Relaxed crystal structures

Ti4MoC5 (C2/m), relaxed in r2SCAN:
{"group": "C2/m", "cell": {"a": 10.164, "b": 3.059, "c": 7.496, "beta": 119.7}, "sites": [["Mo", "2a", 0, 0, 0], ["Ti", "4i", 0.1975, 0, 0.7997], ["Ti", "4i", 0.3982, 0, 0.5975], ["C", "2c", 0, 0, 0.5], ["C", "4i", 0.2, 0, 0.2996], ["C", "4i", 0.3998, 0, 0.1005]]}

Ti4Ni2C (Fd-3m), relaxed in r2SCAN:
{"group": "Fd-3m", "origin": 2, "cell": {"a": 11.352}, "sites": [["Ti", "16c", 0, 0, 0], ["Ti", "48f", 0.4403, 0.125, 0.125], ["Ni", "32e", 0.2093, 0.2093, 0.2093], ["C", "16d", 0.5, 0.5, 0.5]]}

Ti4In2C (I41/amd), relaxed in r2SCAN:
{"group": "I4_1/amd", "origin": 2, "cell": {"a": 4.208, "c": 25.806}, "sites": [["Ti", "8e", 0, 0.25, 0.1228], ["Ti", "8e", 0, 0.25, 0.7919], ["In", "8e", 0, 0.25, 0.2945], ["C", "4a", 0, 0.75, 0.125]]}

Ti4In2C (Pnnm), relaxed in r2SCAN:
{"group": "Pnnm", "cell": {"a": 5.411, "b": 14.2, "c": 3.104}, "sites": [["Ti", "4g", 0.3343, 0.0776, 0], ["Ti", "4g", 0.3514, 0.4188, 0], ["In", "4g", 0.6743, 0.2506, 0], ["C", "2a", 0, 0, 0]]}
